Relaxed structures from a DFT study of these cases:
- an O vacancy with added 2 F near the interface of amorphous Al2O3 on bixbyite In2O3(001)
- an O vacancy near the interface of amorphous Al2O3 on bixbyite In2O3(001)

They can include metastable forms and reference structures, such as a clean host or a free molecule. Learned potentials proposed many of the starting structures, and made any amorphous part.

A periodic cell (Al44F2In48O137), relaxed in r2SCAN:
231
Lattice="10.1571 0 0 0 10.1571 0 0 0 26.5713" pbc="T T T"
O 6.43 3.997 0.17
O 1.904 4.507 0.25
O 3.835 9.445 0.357
In 2.621 7.747 0.937
In 7.834 2.68 1.127
In 0.037 4.958 1.062
In 7.566 7.746 1.138
In 0.175 9.82 1.061
In 2.652 2.783 1.234
In 5.242 0.553 1.26
In 5.304 5.428 1.258
O 9.28 1.234 2.094
O 1.157 6.428 2.134
O 6.277 9.087 2.137
O 4.154 4.024 2.229
O 3.966 6.787 2.329
O 1.683 9.16 2.411
O 8.71 4.13 2.479
O 6.758 6.331 2.524
O 9.04 8.649 2.465
O 3.622 1.333 2.55
O 6.466 1.724 2.632
O 1.334 3.631 2.68
In 7.798 0.114 3.325
In 2.621 5.24 3.312
In 0.455 7.76 3.648
In 9.947 2.668 3.682
In 5.49 7.752 3.669
In 4.886 2.677 3.762
In 2.635 0.148 3.991
In 7.77 5.224 4.058
O 1.327 1.704 4.834
O 6.422 3.675 4.824
O 9.087 6.808 4.801
O 3.983 8.724 4.757
O 8.721 1.265 4.869
O 3.635 4.142 4.907
O 1.71 6.359 4.879
O 6.77 9.185 4.856
O 6.303 6.439 5.238
O 1.23 9.107 5.212
O 4.079 1.332 5.279
O 9.19 4.032 5.259
In 0.141 0.498 6.225
In 2.672 2.706 6.225
In 7.764 2.697 6.229
In 5.207 4.898 6.238
In 0.145 5.585 6.222
In 2.66 7.778 6.217
In 7.742 7.78 6.21
In 5.216 9.969 6.208
O 6.329 1.363 7.181
O 1.261 4.052 7.203
O 4.094 6.445 7.197
O 9.175 9.12 7.178
O 3.636 9.206 7.546
O 1.713 1.279 7.585
O 9.111 1.731 7.641
O 6.795 4.134 7.555
O 8.728 6.369 7.553
O 6.406 8.755 7.626
O 4.018 3.664 7.671
O 1.332 6.819 7.65
In 7.752 0.167 8.404
In 2.684 5.25 8.431
In 0.504 2.702 8.762
In 5.574 2.714 8.772
In 4.867 7.798 8.754
In 9.953 7.796 8.763
In 2.685 0.172 9.109
In 7.772 5.259 9.09
O 9.129 3.681 9.849
O 6.429 6.845 9.848
O 6.801 1.292 9.938
O 4.027 1.738 9.924
O 1.339 8.764 9.894
O 8.734 9.227 9.944
O 1.727 4.13 9.976
O 3.644 6.388 9.964
O 6.377 4.077 10.298
O 9.203 6.45 10.332
O 4.104 9.163 10.321
O 1.265 1.371 10.366
In 5.214 0.546 11.328
In 2.707 2.694 11.34
In 7.805 2.724 11.26
In 0.163 4.898 11.287
In 5.268 5.623 11.281
In 2.701 7.829 11.301
In 7.75 7.811 11.294
In 0.137 9.998 11.317
O 4.16 4.048 12.164
O 6.309 9.153 12.242
O 1.261 6.442 12.332
O 9.191 1.38 12.369
O 6.448 1.842 12.624
O 8.774 4.132 12.603
O 6.823 6.378 12.623
O 1.398 3.67 12.742
O 4.057 6.893 12.687
O 9.127 8.777 12.671
O 1.713 9.199 12.674
O 3.674 1.335 12.845
In 7.684 0.162 13.447
In 2.757 5.283 13.382
In 0.459 7.743 13.824
In 10.023 2.74 13.879
In 4.986 2.786 13.858
In 5.55 7.742 13.939
In 7.936 5.331 14.14
In 2.619 0.09 14.264
O 3.991 4.393 14.797
O 8.978 6.999 14.896
O 6.997 8.978 14.892
O 1.103 1.428 15.025
O 4.213 9.064 14.999
O 6.819 3.602 15.116
O 8.726 1.139 15.21
O 5.891 1.293 15.19
O 9.465 4.244 15.242
O 2.147 6.339 15.228
O 6.242 6.197 15.325
O 1.193 8.921 15.478
Al 7.332 2.037 15.846
Al 8.01 8.066 15.938
Al 0.012 0.177 16.038
Al 4.845 0.19 16.041
O 3.405 1.215 16.19
O 1.751 3.927 16.336
Al 6.13 4.75 16.294
Al 3.182 5.018 16.268
Al 0.176 4.803 16.643
Al 1.974 2.135 16.67
Al 1.77 7.396 16.667
O 9.181 9.044 16.889
O 4.704 4.126 17.143
O 0.251 6.525 17.246
O 0.692 1.069 17.444
O 7.098 7.658 17.395
O 7.554 4.866 17.458
O 5.665 10 17.533
O 7.399 2.104 17.616
O 3.089 6.299 17.563
O 9.901 3.812 18.086
O 1.436 8.605 18.113
Al 9.83 8.038 18.327
O 2.486 2.768 18.417
Al 7.465 6.309 18.42
Al 5.886 8.445 18.488
Al 4.201 3.228 18.565
Al 8.109 3.501 18.601
Al 6.557 0.888 18.727
Al 0.859 0.386 19.039
O 4.209 8.208 18.962
O 5.934 6.472 19.22
Al 1.074 3.532 19.27
Al 3.842 6.397 19.298
O 4.998 1.808 19.406
O 8.794 6.9 19.447
Al 2.618 8.64 19.439
O 6.834 9.448 19.59
O 9.701 9.459 19.585
O 6.707 3.866 19.679
O 4.143 4.585 19.683
O 2.484 0.203 19.757
F 0.517 1.908 19.994
O 7.718 1.48 20.101
O 2.24 7.119 20.196
F 9.132 3.655 20.264
O 1.727 4.601 20.447
Al 5.869 5.273 20.634
Al 8.243 9.837 20.666
Al 3.893 0.953 20.773
Al 6.336 2.558 20.924
O 4.443 6.392 21.188
Al 8.54 6.754 21.27
Al 3.522 4.126 21.366
O 3.023 2.377 21.523
Al 9.037 2.365 21.547
Al 1.644 6.073 21.578
O 5.462 1.176 21.747
O 7.262 5.653 21.687
O 5.303 3.933 21.804
O 7.88 8.367 21.797
O 3.674 9.456 21.778
O 9.178 0.599 21.963
O 10.031 6.101 21.992
O 7.537 2.869 22.213
Al 3.982 7.707 22.236
O 0.068 3.299 22.54
Al 1.762 2.806 22.841
O 2.498 4.635 22.758
O 2.359 7.3 22.807
O 1.462 0.947 22.985
Al 6.81 4.203 23.137
Al 2.906 10.138 23.214
Al 6.907 8.313 23.344
Al 10.109 0.099 23.382
Al 9.908 4.924 23.387
Al 5.694 1.2 23.491
O 5.184 7.778 23.549
O 0.072 8.585 23.933
O 6.885 10.042 23.969
O 4.081 0.891 24.145
O 8.366 4.671 24.145
O 6.057 2.744 24.216
O 6.066 5.425 24.165
O 7.92 7.387 24.423
O 0.804 5.856 24.546
Al 1.71 7.674 24.491
O 1.626 3.127 24.616
O 2.48 9.302 24.651
O 9.442 1.054 24.778
Al 4.789 6.375 24.919
Al 2.3 4.855 25.127
Al 7.455 5.817 25.239
Al 7.887 0.353 25.384
O 4.088 4.595 25.39
O 3.079 6.793 25.421
Al 9.418 7.781 25.383
Al 0.427 2.236 25.578
Al 5.204 3.248 25.648
Al 3.188 0.436 25.755
O 5.996 6.737 26.299
O 0.835 8.066 26.316
O 8.572 9.145 26.307
O 1.546 1.142 26.526
O 6.895 1.163 26.526
O 4.162 1.978 26.458
O 8.754 6.338 26.527
O 9.543 3.213 26.555

A periodic cell (Al44F2In48O137), relaxed in r2SCAN:
231
Lattice="10.1571 0 0 0 10.1571 0 0 0 26.5713" pbc="T T T"
O 1.692 1.145 0.121
O 6.522 4.081 0.065
O 1.912 4.402 0.2
O 3.909 9.456 0.319
In 2.67 7.781 0.942
In 0.085 4.957 1.016
In 0.186 9.814 1.035
In 7.888 2.705 1.087
In 7.573 7.779 1.121
In 5.319 0.576 1.218
In 5.333 5.439 1.244
In 2.732 2.771 1.279
O 9.323 1.241 2.087
O 1.206 6.416 2.108
O 4.222 4.03 2.236
O 6.3 9.108 2.151
O 4.001 6.793 2.34
O 8.759 4.141 2.443
O 1.711 9.157 2.402
O 6.79 6.341 2.512
O 9.064 8.653 2.457
O 3.705 1.315 2.561
O 6.524 1.758 2.614
O 1.392 3.636 2.696
In 7.83 0.13 3.314
In 2.663 5.249 3.315
In 0.481 7.753 3.623
In 9.985 2.671 3.663
In 5.519 7.76 3.667
In 4.938 2.667 3.769
In 2.666 0.145 3.981
In 7.801 5.228 4.033
O 1.355 1.698 4.827
O 6.455 3.686 4.824
O 9.111 6.811 4.793
O 4.006 8.723 4.763
O 8.749 1.273 4.864
O 3.667 4.14 4.907
O 1.73 6.36 4.873
O 6.798 9.197 4.856
O 9.214 4.034 5.239
O 6.326 6.441 5.232
O 1.248 9.106 5.2
O 4.102 1.335 5.287
In 0.158 0.495 6.214
In 2.688 2.707 6.218
In 7.786 2.7 6.222
In 5.226 4.904 6.234
In 0.16 5.587 6.211
In 2.67 7.781 6.211
In 7.76 7.782 6.201
In 5.233 9.965 6.207
O 6.345 1.365 7.179
O 1.268 4.051 7.202
O 4.102 6.443 7.197
O 9.189 9.121 7.179
O 8.735 6.363 7.55
O 3.642 9.207 7.548
O 1.719 1.283 7.583
O 9.12 1.731 7.639
O 6.804 4.127 7.557
O 1.34 6.82 7.647
O 6.415 8.75 7.627
O 4.026 3.667 7.673
In 7.758 0.168 8.399
In 2.686 5.246 8.429
In 0.502 2.704 8.759
In 5.575 2.705 8.768
In 4.865 7.797 8.75
In 9.952 7.787 8.758
In 2.678 0.169 9.105
In 7.769 5.253 9.087
O 6.417 6.832 9.843
O 6.794 1.284 9.941
O 4.017 1.739 9.93
O 9.118 3.668 9.868
O 1.328 8.76 9.896
O 8.724 9.218 9.943
O 1.716 4.131 9.983
O 3.635 6.386 9.968
O 6.368 4.071 10.305
O 9.193 6.44 10.331
O 4.088 9.157 10.323
O 1.25 1.365 10.362
In 5.196 0.54 11.323
In 2.679 2.688 11.342
In 7.785 2.717 11.273
In 0.14 4.885 11.296
In 5.25 5.614 11.28
In 2.683 7.825 11.302
In 7.732 7.798 11.283
In 0.12 9.995 11.312
O 4.137 4.046 12.177
O 6.283 9.139 12.235
O 1.232 6.435 12.338
O 9.176 1.374 12.379
O 6.42 1.826 12.63
O 8.753 4.128 12.644
O 6.802 6.374 12.617
O 4.025 6.881 12.692
O 9.101 8.764 12.662
O 1.68 9.188 12.682
O 3.62 1.318 12.846
O 1.357 3.656 12.753
In 7.669 0.137 13.428
In 2.722 5.281 13.382
In 4.92 2.763 13.848
In 0.417 7.734 13.824
In 9.984 2.741 13.911
In 5.514 7.752 13.931
In 7.878 5.322 14.157
In 2.563 0.082 14.28
O 3.806 4.277 14.826
O 8.936 6.982 14.908
O 6.98 8.964 14.887
O 4.156 9.052 14.999
O 1.062 1.435 15.081
O 6.714 3.584 15.074
O 8.678 1.127 15.201
O 5.802 1.257 15.177
O 2.08 6.32 15.249
O 6.117 6.162 15.276
O 9.344 4.164 15.353
O 1.11 8.921 15.484
Al 7.25 2.013 15.777
Al 7.998 8.08 15.954
Al 4.78 0.16 16.066
Al 10.121 0.185 16.084
O 3.343 1.184 16.258
Al 6.038 4.74 16.262
Al 3.056 4.988 16.287
O 1.602 3.919 16.471
Al 1.913 2.114 16.71
Al 1.669 7.359 16.692
Al 0.026 4.782 16.757
O 9.126 9.073 16.941
O 4.636 4.113 17.133
O 0.136 6.508 17.273
O 7.498 4.856 17.386
O 7.075 7.615 17.371
O 0.614 1.094 17.514
O 7.289 2.07 17.539
O 5.617 9.93 17.538
O 2.968 6.245 17.6
O 1.391 8.556 18.1
O 9.757 3.879 18.366
Al 7.489 6.286 18.407
Al 9.788 8.104 18.387
O 2.447 2.754 18.461
Al 7.978 3.44 18.461
Al 5.861 8.372 18.518
Al 4.157 3.211 18.558
Al 6.512 0.823 18.707
O 4.152 8.165 18.957
Al 0.79 0.548 19.177
O 5.96 6.503 19.218
Al 1.104 3.561 19.334
Al 3.707 6.382 19.309
O 4.987 1.816 19.377
Al 2.566 8.677 19.414
O 8.775 6.942 19.47
O 6.815 9.404 19.6
O 6.828 3.937 19.677
O 4.139 4.586 19.653
O 9.699 9.53 19.672
O 2.446 0.235 19.77
O 7.657 1.465 20
F 0.444 2.06 20.074
O 2.174 7.172 20.229
O 1.731 4.649 20.503
Al 5.866 5.318 20.587
Al 8.204 9.926 20.719
Al 3.927 0.978 20.771
Al 6.438 2.572 20.87
O 4.375 6.359 21.171
Al 8.514 6.82 21.294
Al 3.563 4.173 21.389
O 3.067 2.415 21.495
Al 1.633 6.125 21.62
O 5.522 1.218 21.738
O 5.34 3.972 21.731
O 7.208 5.746 21.687
O 3.729 9.459 21.748
O 7.865 8.419 21.825
O 10.011 6.111 22.004
O 7.61 3.078 22.073
O 9.114 0.554 22.229
Al 4.002 7.71 22.22
Al 8.897 2.231 22.739
O 1.512 0.88 22.804
Al 1.827 2.76 22.836
O 0.107 3.327 22.759
O 2.546 4.595 22.82
O 2.396 7.305 22.849
Al 6.737 4.327 23.055
Al 2.949 10.104 23.197
Al 9.895 5.003 23.441
Al 6.904 8.358 23.383
Al 5.686 1.216 23.5
O 5.172 7.825 23.543
Al 0.16 10.059 23.453
O 0.094 8.372 23.898
O 6.873 10.062 24
O 5.869 2.856 24.068
O 8.323 4.734 24.105
O 4.108 0.822 24.15
O 6.021 5.492 24.155
F 8.152 2.078 24.32
O 7.888 7.394 24.449
O 1.843 2.924 24.63
O 0.894 5.763 24.572
Al 1.727 7.652 24.561
O 2.343 9.391 24.647
Al 4.788 6.465 24.949
O 9.873 0.751 24.963
Al 2.341 4.7 25.071
Al 8.01 0.484 25.315
Al 7.416 5.806 25.269
Al 9.384 7.789 25.409
O 4.107 4.681 25.459
O 3.136 6.937 25.49
Al 5.229 3.318 25.608
Al 0.61 2.164 25.671
Al 3.227 0.463 25.764
O 6.009 6.781 26.317
O 0.824 8.053 26.326
O 8.553 9.17 26.294
O 4.245 2.018 26.439
O 6.968 1.193 26.515
O 9.619 3.169 26.499
O 8.767 6.329 26.52

A periodic cell (Al44F2In48O137), relaxed in r2SCAN:
231
Lattice="10.1571 0 0 0 10.1571 0 0 0 26.5713" pbc="T T T"
O 6.428 3.993 0.17
O 1.902 4.503 0.251
O 3.833 9.441 0.358
In 2.619 7.743 0.938
In 7.832 2.676 1.128
In 0.035 4.954 1.063
In 7.565 7.742 1.139
In 0.173 9.816 1.062
In 2.65 2.778 1.235
In 5.24 0.549 1.261
In 5.302 5.424 1.26
O 9.278 1.23 2.094
O 1.156 6.424 2.134
O 6.275 9.082 2.138
O 4.151 4.02 2.23
O 3.965 6.783 2.33
O 1.681 9.156 2.412
O 8.707 4.126 2.48
O 6.756 6.327 2.525
O 9.038 8.645 2.466
O 3.62 1.329 2.551
O 6.464 1.72 2.633
O 1.332 3.627 2.681
In 7.796 0.11 3.326
In 2.619 5.236 3.313
In 0.454 7.756 3.649
In 9.945 2.664 3.683
In 5.489 7.748 3.67
In 4.885 2.673 3.762
In 2.634 0.143 3.992
In 7.768 5.22 4.059
O 1.326 1.7 4.835
O 6.42 3.671 4.824
O 9.085 6.804 4.802
O 3.981 8.72 4.758
O 8.719 1.26 4.87
O 3.634 4.138 4.908
O 1.709 6.355 4.88
O 6.768 9.181 4.857
O 6.301 6.434 5.239
O 1.229 9.103 5.213
O 4.077 1.328 5.28
O 9.188 4.028 5.26
In 0.139 0.494 6.226
In 2.67 2.701 6.226
In 7.762 2.692 6.23
In 5.205 4.894 6.239
In 0.143 5.581 6.223
In 2.658 7.774 6.218
In 7.741 7.776 6.211
In 5.214 9.964 6.209
O 6.327 1.359 7.182
O 1.259 4.048 7.204
O 4.092 6.441 7.197
O 9.174 9.116 7.18
O 3.635 9.201 7.547
O 1.711 1.275 7.586
O 9.109 1.726 7.642
O 6.793 4.13 7.556
O 8.726 6.365 7.554
O 6.405 8.751 7.627
O 4.017 3.66 7.672
O 1.331 6.815 7.651
In 7.75 0.163 8.405
In 2.682 5.245 8.432
In 0.502 2.697 8.763
In 5.573 2.709 8.773
In 4.865 7.793 8.755
In 9.951 7.792 8.764
In 2.684 0.168 9.11
In 7.771 5.255 9.091
O 9.127 3.677 9.85
O 6.428 6.841 9.849
O 6.8 1.288 9.938
O 4.026 1.734 9.925
O 1.337 8.76 9.895
O 8.732 9.223 9.945
O 1.726 4.126 9.977
O 3.643 6.384 9.965
O 6.375 4.073 10.299
O 9.202 6.446 10.333
O 4.102 9.159 10.322
O 1.264 1.367 10.367
In 5.213 0.541 11.329
In 2.705 2.69 11.341
In 7.803 2.72 11.261
In 0.162 4.893 11.288
In 5.266 5.619 11.282
In 2.7 7.825 11.302
In 7.749 7.807 11.295
In 0.135 9.994 11.318
O 4.159 4.044 12.165
O 6.308 9.149 12.243
O 1.26 6.437 12.333
O 9.189 1.375 12.37
O 6.447 1.838 12.625
O 8.773 4.128 12.604
O 6.821 6.374 12.624
O 1.397 3.665 12.743
O 4.055 6.889 12.688
O 9.125 8.773 12.672
O 1.711 9.195 12.675
O 3.672 1.331 12.846
In 7.683 0.158 13.448
In 2.756 5.279 13.383
In 0.458 7.739 13.824
In 10.021 2.736 13.879
In 4.984 2.781 13.858
In 5.549 7.737 13.94
In 7.934 5.326 14.14
In 2.618 0.086 14.265
O 3.989 4.388 14.798
O 8.977 6.995 14.896
O 6.996 8.973 14.893
O 1.101 1.424 15.025
O 4.211 9.06 15
O 6.818 3.597 15.117
O 8.725 1.134 15.211
O 5.889 1.288 15.191
O 9.463 4.239 15.242
O 2.146 6.334 15.229
O 6.241 6.193 15.326
O 1.191 8.916 15.479
Al 7.331 2.033 15.847
Al 8.009 8.062 15.939
Al 0.011 0.173 16.039
Al 4.844 0.186 16.042
O 3.404 1.21 16.191
O 1.749 3.923 16.337
Al 6.128 4.746 16.295
Al 3.18 5.014 16.269
Al 0.174 4.798 16.644
Al 1.973 2.131 16.67
Al 1.768 7.392 16.667
O 9.18 9.039 16.89
O 4.702 4.122 17.144
O 0.249 6.521 17.247
O 0.69 1.065 17.444
O 7.097 7.653 17.396
O 7.552 4.861 17.459
O 5.663 9.994 17.534
O 7.397 2.099 17.617
O 3.087 6.294 17.564
O 9.9 3.808 18.087
O 1.434 8.601 18.114
Al 9.829 8.034 18.328
O 2.485 2.763 18.417
Al 7.465 6.304 18.421
Al 5.884 8.439 18.49
Al 4.199 3.223 18.566
Al 8.107 3.496 18.603
Al 6.555 0.883 18.727
Al 0.857 0.382 19.04
O 4.207 8.203 18.964
O 5.934 6.469 19.221
Al 1.073 3.527 19.271
Al 3.838 6.392 19.3
O 4.996 1.803 19.407
O 8.793 6.896 19.448
Al 2.616 8.636 19.44
O 6.833 9.443 19.591
O 9.7 9.455 19.586
O 6.704 3.862 19.68
O 4.142 4.581 19.684
O 2.482 0.199 19.757
F 0.515 1.904 19.995
O 7.716 1.475 20.102
O 2.237 7.115 20.197
F 9.129 3.65 20.265
O 1.725 4.597 20.447
Al 5.867 5.269 20.634
Al 8.242 9.832 20.666
Al 3.891 0.949 20.773
Al 6.334 2.554 20.925
O 4.44 6.388 21.189
Al 8.538 6.75 21.271
Al 3.52 4.122 21.367
O 3.021 2.373 21.523
Al 9.035 2.361 21.548
Al 1.642 6.068 21.579
O 5.46 1.172 21.748
O 7.261 5.648 21.688
O 5.301 3.929 21.805
O 7.878 8.363 21.798
O 3.672 9.452 21.778
O 9.177 0.594 21.964
O 10.029 6.096 21.993
O 7.535 2.865 22.214
Al 3.98 7.703 22.237
O 0.066 3.295 22.541
Al 1.76 2.802 22.842
O 2.495 4.63 22.758
O 2.357 7.296 22.808
O 1.46 0.943 22.985
Al 6.808 4.199 23.138
Al 2.905 10.134 23.215
Al 6.905 8.309 23.345
Al 10.107 0.094 23.383
Al 9.905 4.92 23.388
Al 5.692 1.196 23.491
O 5.182 7.774 23.55
O 0.07 8.581 23.934
O 6.883 10.038 23.97
O 4.079 0.886 24.145
O 8.363 4.667 24.146
O 6.054 2.74 24.217
O 6.064 5.421 24.165
O 7.918 7.382 24.424
O 0.802 5.851 24.547
Al 1.708 7.67 24.492
O 1.624 3.123 24.617
O 2.478 9.298 24.651
O 9.441 1.05 24.779
Al 4.787 6.371 24.92
Al 2.298 4.85 25.128
Al 7.453 5.813 25.24
Al 7.885 0.349 25.385
O 4.086 4.59 25.39
O 3.078 6.789 25.422
Al 9.416 7.777 25.384
Al 0.425 2.232 25.578
Al 5.202 3.244 25.649
Al 3.185 0.432 25.756
O 5.994 6.733 26.3
O 0.833 8.062 26.317
O 8.57 9.141 26.307
O 1.544 1.138 26.526
O 6.893 1.159 26.527
O 4.159 1.973 26.458
O 8.752 6.333 26.528
O 9.541 3.209 26.556

A periodic cell (Al44F2In48O137), relaxed in HSE06:
231
Lattice="10.1571 0 0 0 10.1571 0 0 0 26.5713" pbc="T T T"
O 6.386 3.965 0.218
O 1.887 4.482 0.255
O 3.823 9.46 0.375
In 2.62 7.759 0.949
In 7.826 2.676 1.138
In 0.034 4.948 1.076
In 0.172 9.828 1.081
In 7.575 7.75 1.152
In 5.24 0.554 1.267
In 2.656 2.783 1.252
In 5.311 5.431 1.281
O 9.275 1.235 2.109
O 1.153 6.422 2.143
O 6.279 9.085 2.143
O 4.144 4.036 2.247
O 3.965 6.789 2.332
O 1.675 9.162 2.423
O 8.708 4.128 2.488
O 6.761 6.338 2.535
O 9.039 8.657 2.48
O 3.623 1.336 2.564
O 6.458 1.714 2.643
O 1.335 3.627 2.694
In 7.794 0.119 3.336
In 2.617 5.239 3.322
In 9.949 2.668 3.691
In 0.456 7.758 3.655
In 5.494 7.758 3.676
In 4.885 2.681 3.769
In 2.638 0.149 4.001
In 7.772 5.225 4.066
O 1.329 1.701 4.844
O 6.422 3.679 4.828
O 9.089 6.805 4.809
O 3.988 8.727 4.763
O 8.725 1.269 4.873
O 3.638 4.141 4.917
O 1.71 6.362 4.882
O 6.77 9.186 4.862
O 6.307 6.44 5.24
O 1.237 9.109 5.216
O 4.081 1.334 5.285
O 9.189 4.036 5.263
In 0.144 0.499 6.228
In 2.676 2.706 6.231
In 7.766 2.699 6.232
In 5.209 4.9 6.241
In 0.147 5.586 6.227
In 2.663 7.779 6.22
In 7.745 7.782 6.214
In 5.219 9.972 6.213
O 6.336 1.364 7.184
O 1.266 4.055 7.206
O 4.094 6.445 7.199
O 9.176 9.123 7.179
O 3.641 9.205 7.548
O 1.715 1.284 7.59
O 9.116 1.731 7.639
O 6.796 4.134 7.555
O 8.733 6.373 7.555
O 1.333 6.819 7.648
O 6.408 8.76 7.626
O 4.024 3.67 7.674
In 7.756 0.171 8.403
In 2.687 5.253 8.431
In 0.507 2.705 8.762
In 5.58 2.717 8.772
In 4.87 7.8 8.753
In 9.957 7.798 8.761
In 2.689 0.174 9.11
In 7.777 5.26 9.089
O 9.133 3.684 9.85
O 6.431 6.843 9.844
O 6.807 1.302 9.932
O 4.035 1.738 9.924
O 1.343 8.768 9.892
O 8.741 9.228 9.935
O 1.727 4.135 9.972
O 3.649 6.395 9.96
O 6.384 4.082 10.293
O 9.207 6.451 10.325
O 4.105 9.167 10.317
O 1.273 1.375 10.362
In 5.222 0.549 11.321
In 2.714 2.701 11.334
In 7.806 2.73 11.259
In 0.169 4.902 11.284
In 5.272 5.625 11.275
In 2.708 7.833 11.298
In 7.753 7.813 11.284
In 0.141 10.005 11.306
O 4.162 4.056 12.159
O 6.324 9.164 12.226
O 1.27 6.443 12.338
O 9.192 1.383 12.366
O 6.45 1.842 12.618
O 8.783 4.136 12.596
O 6.827 6.383 12.612
O 9.131 8.786 12.65
O 1.403 3.674 12.731
O 4.063 6.892 12.68
O 1.715 9.202 12.664
O 3.678 1.34 12.837
In 7.692 0.163 13.438
In 2.768 5.284 13.383
In 0.45 7.755 13.802
In 10.034 2.741 13.868
In 4.986 2.776 13.853
In 5.562 7.74 13.925
In 7.939 5.326 14.131
In 2.626 0.085 14.252
O 3.984 4.369 14.793
O 8.981 6.996 14.867
O 7.009 8.967 14.871
O 1.101 1.414 15.008
O 4.23 9.073 14.967
O 6.826 3.597 15.117
O 8.725 1.13 15.206
O 5.894 1.296 15.192
O 9.468 4.233 15.23
O 2.165 6.316 15.235
O 6.255 6.186 15.309
O 1.194 8.903 15.458
Al 7.338 2.033 15.849
Al 8.014 8.053 15.923
Al 0.019 0.165 16.025
Al 4.851 0.186 16.029
O 3.403 1.2 16.162
O 1.746 3.911 16.334
Al 6.135 4.747 16.288
Al 3.178 5.005 16.266
Al 0.172 4.787 16.636
Al 1.982 2.121 16.657
Al 1.759 7.368 16.663
O 9.187 9.03 16.871
O 4.708 4.127 17.139
O 0.237 6.511 17.231
O 0.708 1.05 17.428
O 7.101 7.652 17.386
O 7.551 4.862 17.463
O 5.656 9.995 17.53
O 7.399 2.095 17.622
O 3.075 6.279 17.569
O 9.9 3.807 18.085
O 1.431 8.583 18.104
Al 9.824 8.038 18.316
O 2.502 2.759 18.399
Al 7.468 6.309 18.418
Al 5.886 8.437 18.483
Al 4.212 3.228 18.562
Al 8.102 3.496 18.604
Al 6.547 0.883 18.731
O 4.207 8.194 18.95
Al 0.862 0.381 19.03
Al 1.09 3.522 19.247
O 5.942 6.475 19.221
Al 3.831 6.391 19.301
O 4.991 1.803 19.409
O 8.794 6.904 19.443
Al 2.616 8.627 19.423
O 6.835 9.442 19.579
O 9.698 9.462 19.569
O 6.695 3.857 19.678
O 4.146 4.584 19.679
O 2.483 0.185 19.751
F 0.533 1.906 19.964
O 7.697 1.466 20.116
O 2.243 7.119 20.201
F 9.111 3.622 20.255
O 1.727 4.599 20.422
Al 5.864 5.273 20.631
Al 8.243 9.836 20.658
Al 3.881 0.951 20.778
Al 6.321 2.558 20.928
O 4.437 6.392 21.181
Al 8.537 6.755 21.266
Al 3.513 4.12 21.353
O 3.01 2.375 21.519
Al 9.018 2.363 21.557
Al 1.648 6.064 21.576
O 7.26 5.652 21.682
O 5.443 1.184 21.756
O 5.294 3.937 21.803
O 7.877 8.369 21.795
O 3.667 9.461 21.789
O 9.185 0.598 21.96
O 10.032 6.102 21.986
O 7.52 2.866 22.223
Al 3.976 7.706 22.234
O 0.054 3.302 22.534
O 2.478 4.632 22.731
Al 1.747 2.813 22.835
O 2.361 7.294 22.813
O 1.463 0.954 22.999
Al 6.808 4.211 23.141
Al 2.909 10.146 23.225
Al 6.901 8.327 23.343
Al 10.109 0.107 23.389
Al 9.916 4.93 23.384
Al 5.686 1.214 23.497
O 5.185 7.774 23.542
O 0.079 8.596 23.947
O 6.878 10.054 23.973
O 8.369 4.698 24.139
O 4.078 0.898 24.159
O 6.049 2.754 24.229
O 6.072 5.431 24.176
O 7.92 7.421 24.43
O 0.813 5.861 24.546
Al 1.716 7.675 24.496
O 1.6 3.143 24.608
O 2.486 9.304 24.657
O 9.436 1.061 24.782
Al 4.785 6.367 24.93
Al 2.286 4.854 25.143
Al 7.464 5.855 25.225
Al 7.884 0.357 25.39
O 4.073 4.596 25.372
O 3.08 6.798 25.443
Al 9.423 7.805 25.397
Al 0.42 2.246 25.586
Al 5.188 3.252 25.657
Al 3.179 0.443 25.766
O 5.998 6.723 26.308
O 0.837 8.081 26.332
O 8.576 9.158 26.324
O 1.536 1.152 26.535
O 6.894 1.156 26.54
O 4.148 1.981 26.47
O 8.753 6.355 26.529
O 9.528 3.213 26.568
